Relaxed structures: Fm-3m CaS(100) on Fm-3m BaTe(100)

8 cells of CaS(100) on 5 of BaTe(100), with [010] along [01-3]; the film is strained by −2.4% and −2.4% in the plane and +1.0% along its normal. The learned potential PET-MAD placed the film on the substrate, for up to three pairs of terminations. DFT then relaxed up to 6 Å on each side of the interface, with the rest of the substrate held and the rest of the film rigid, and the same atoms of each slab alone.

The interface (30 Ba, 56 Ca, 56 S and 30 Te atoms), relaxed in r2SCAN+rVV10:
172
Lattice="4.9642 9.9285 0 -9.9285 4.9642 0 0 0 51.2" pbc="T T F"
Te -9.924 4.969 6.534
Te -4.959 4.969 6.534
Te 0.005 4.969 6.534
Te -4.959 9.933 6.534
Te 0.005 9.933 6.534
Ba -2.476 2.485 6.614
Ba -7.44 7.449 6.614
Ba -2.476 7.449 6.614
Ba 2.488 7.449 6.614
Ba -2.476 12.414 6.614
Te -2.478 2.489 10.035
Ba -9.922 4.97 10.015
Ba -4.958 4.97 10.015
Ba 0.006 4.97 10.015
Te -7.443 7.453 10.035
Te -2.478 7.453 10.035
Te 2.486 7.453 10.035
Ba -4.958 9.934 10.015
Ba 0.007 9.934 10.015
Te -2.478 12.417 10.035
Te 0 0 13.537
Ba -2.482 2.482 13.537
Te -4.964 4.964 13.537
Te 0 4.964 13.537
Ba -7.446 7.446 13.537
Ba -2.482 7.446 13.537
Ba 2.482 7.446 13.537
Te -4.964 9.928 13.537
Te 0 9.928 13.537
Ba -2.482 12.411 13.537
Ba 0 0 17.047
Te -2.482 2.482 17.047
Ba -4.964 4.964 17.047
Ba 0 4.964 17.047
Te -7.446 7.446 17.047
Te -2.482 7.446 17.047
Te 2.482 7.446 17.047
Ba -4.964 9.928 17.047
Ba 0 9.928 17.047
Te -2.482 12.411 17.047
Ba -2.479 2.466 20.545
Te -9.92 4.968 20.55
Te -0.01 4.968 20.508
Te -4.966 4.953 20.556
Ba -2.506 7.433 20.562
Ba -7.443 7.455 20.557
Ba 2.467 7.458 20.564
Te -4.978 9.942 20.561
Te -0.016 9.915 20.565
Ba -2.477 12.406 20.551
Te -2.415 2.416 24.013
Ba -4.905 4.87 24.035
Ba -9.835 5.036 24.008
Ba -0.046 4.965 23.964
Te -2.574 7.374 24.05
Te -7.432 7.525 24.043
Ba -0.049 9.846 24.032
Ba -5.063 9.998 24.01
Te -2.45 12.404 24.01
Te 2.407 7.495 24.063
S -0.242 4.899 27.207
Ca -1.64 2.436 27.254
S -4.101 3.793 27.34
S -9.101 6.026 27.331
Ca -2.7 6.273 27.311
Ca -7.703 8.484 27.291
Ca 1.093 7.366 27.354
S -1.381 8.73 27.437
S 2.152 9.888 27.439
S -6.378 10.957 27.423
S -5.209 7.358 27.457
Ca -6.597 4.894 27.607
Ca -5.308 13.481 27.638
Ca -3.9 9.826 27.708
Ca -0.31 11.227 27.66
S -2.812 12.339 27.692
S -1.55 2.444 30.228
Ca -0.271 4.89 30.226
S -2.728 6.159 30.248
S -7.746 8.582 30.242
Ca -3.995 3.716 30.284
Ca -9.027 6.143 30.279
Ca -5.241 7.364 30.303
S 0.994 7.355 30.258
Ca -1.461 8.613 30.313
Ca 2.189 9.874 30.298
Ca -6.493 11.04 30.308
S -6.515 4.918 30.355
S -3.98 9.832 30.403
S -0.268 11.144 30.382
Ca -2.779 12.351 30.411
S -5.286 13.568 30.37
Ca -1.523 2.416 33.174
S -4.005 3.657 33.174
Ca -6.487 4.898 33.174
S -0.282 4.898 33.174
S -8.969 6.139 33.174
Ca -2.764 6.139 33.174
S -5.246 7.38 33.174
Ca 0.959 7.38 33.174
Ca -7.728 8.621 33.174
S -1.523 8.621 33.174
Ca -4.005 9.863 33.174
S 2.2 9.863 33.174
S -6.487 11.104 33.174
Ca -0.282 11.104 33.174
S -2.764 12.345 33.174
Ca -5.246 13.586 33.174
S -1.523 2.416 36.045
Ca -4.005 3.657 36.045
S -6.487 4.898 36.045
Ca -0.282 4.898 36.045
Ca -8.969 6.139 36.045
S -2.764 6.139 36.045
Ca -5.246 7.38 36.045
S 0.959 7.38 36.045
S -7.728 8.621 36.045
Ca -1.523 8.621 36.045
S -4.005 9.863 36.045
Ca 2.2 9.863 36.045
Ca -6.487 11.104 36.045
S -0.282 11.104 36.045
Ca -2.764 12.345 36.045
S -5.246 13.586 36.045
Ca -1.523 2.416 38.916
S -4.005 3.657 38.916
Ca -6.487 4.898 38.916
S -0.282 4.898 38.916
S -8.969 6.139 38.916
Ca -2.764 6.139 38.916
S -5.246 7.38 38.916
Ca 0.959 7.38 38.916
Ca -7.728 8.621 38.916
S -1.523 8.621 38.916
Ca -4.005 9.863 38.916
S 2.2 9.863 38.916
S -6.487 11.104 38.916
Ca -0.282 11.104 38.916
S -2.764 12.345 38.916
Ca -5.246 13.586 38.916
S -1.519 2.416 41.761
Ca -4 3.657 41.792
S -6.484 4.898 41.761
Ca -0.277 4.898 41.792
Ca -8.964 6.139 41.792
S -2.76 6.139 41.761
Ca -5.241 7.38 41.792
S 0.963 7.38 41.761
S -7.725 8.621 41.761
Ca -1.518 8.621 41.792
S -4.002 9.863 41.761
Ca 2.205 9.862 41.792
Ca -6.482 11.104 41.792
S -0.278 11.104 41.761
Ca -2.759 12.345 41.792
S -5.243 13.586 41.761
Ca -1.518 2.413 44.58
Ca -6.483 4.895 44.58
Ca -2.759 6.136 44.58
Ca 0.964 7.377 44.58
Ca -7.724 8.618 44.58
Ca -4 9.859 44.58
Ca -0.277 11.1 44.58
Ca -5.241 13.582 44.58
S -4 3.655 44.666
S -0.277 4.896 44.666
S -8.965 6.137 44.666
S -5.242 7.378 44.666
S -1.518 8.619 44.666
S 2.205 9.86 44.666
S -6.483 11.101 44.666
S -2.759 12.342 44.666

The strained slab of Fm-3m CaS(100) alone (56 Ca and 56 S atoms), relaxed in r2SCAN+rVV10:
112
Lattice="4.9642 9.9285 0 -9.9285 4.9642 0 0 0 30.24" pbc="T T F"
S -4.003 3.654 6.5
S -0.28 4.895 6.5
S -8.967 6.136 6.5
S -5.244 7.377 6.5
S -1.521 8.618 6.5
S 2.202 9.859 6.5
S -6.485 11.1 6.5
S -2.762 12.341 6.5
Ca -1.521 2.413 6.595
Ca -6.485 4.895 6.595
Ca -2.762 6.136 6.595
Ca 0.961 7.377 6.595
Ca -7.726 8.618 6.595
Ca -4.003 9.859 6.595
Ca -0.28 11.1 6.595
Ca -5.244 13.582 6.595
S -1.522 2.414 9.397
Ca -4.004 3.655 9.375
S -6.486 4.896 9.397
Ca -0.281 4.896 9.375
Ca -8.968 6.137 9.375
S -2.763 6.138 9.397
Ca -5.245 7.378 9.375
S 0.96 7.379 9.397
S -7.727 8.62 9.397
Ca -1.522 8.62 9.375
S -4.004 9.861 9.397
Ca 2.201 9.861 9.375
Ca -6.486 11.102 9.375
S -0.281 11.102 9.397
Ca -2.763 12.343 9.375
S -5.245 13.584 9.397
Ca -1.523 2.416 12.247
S -4.005 3.657 12.247
Ca -6.487 4.898 12.247
S -0.282 4.898 12.247
S -8.969 6.139 12.247
Ca -2.764 6.139 12.247
S -5.246 7.38 12.247
Ca 0.959 7.38 12.247
Ca -7.728 8.621 12.247
S -1.523 8.621 12.247
Ca -4.005 9.863 12.247
S 2.2 9.863 12.247
S -6.487 11.104 12.247
Ca -0.282 11.104 12.247
S -2.764 12.345 12.247
Ca -5.246 13.586 12.247
S -1.523 2.416 15.118
Ca -4.005 3.657 15.118
S -6.487 4.898 15.118
Ca -0.282 4.898 15.118
Ca -8.969 6.139 15.118
S -2.764 6.139 15.118
Ca -5.246 7.38 15.118
S 0.959 7.38 15.118
S -7.728 8.621 15.118
Ca -1.523 8.621 15.118
S -4.005 9.863 15.118
Ca 2.2 9.863 15.118
Ca -6.487 11.104 15.118
S -0.282 11.104 15.118
Ca -2.764 12.345 15.118
S -5.246 13.586 15.118
Ca -1.523 2.416 17.989
S -4.005 3.657 17.989
Ca -6.487 4.898 17.989
S -0.282 4.898 17.989
S -8.969 6.139 17.989
Ca -2.764 6.139 17.989
S -5.246 7.38 17.989
Ca 0.959 7.38 17.989
Ca -7.728 8.621 17.989
S -1.523 8.621 17.989
Ca -4.005 9.863 17.989
S 2.2 9.863 17.989
S -6.487 11.104 17.989
Ca -0.282 11.104 17.989
S -2.764 12.345 17.989
Ca -5.246 13.586 17.989
S -1.519 2.416 20.834
S -6.484 4.898 20.834
S -2.76 6.139 20.834
S 0.963 7.38 20.834
S -7.725 8.621 20.834
S -4.002 9.863 20.834
S -0.278 11.104 20.834
S -5.243 13.586 20.834
Ca -4 3.657 20.865
Ca -0.277 4.898 20.865
Ca -8.964 6.139 20.865
Ca -5.241 7.38 20.865
Ca -1.518 8.621 20.865
Ca 2.205 9.862 20.865
Ca -6.482 11.104 20.865
Ca -2.759 12.345 20.865
Ca -1.518 2.413 23.652
S -4 3.655 23.738
Ca -6.483 4.895 23.652
S -0.277 4.896 23.738
S -8.965 6.137 23.738
Ca -2.759 6.136 23.652
S -5.242 7.378 23.738
Ca 0.964 7.377 23.652
Ca -7.724 8.618 23.652
S -1.518 8.619 23.738
Ca -4 9.859 23.652
S 2.205 9.86 23.738
S -6.483 11.101 23.738
Ca -0.277 11.1 23.652
S -2.759 12.342 23.738
Ca -5.241 13.582 23.652
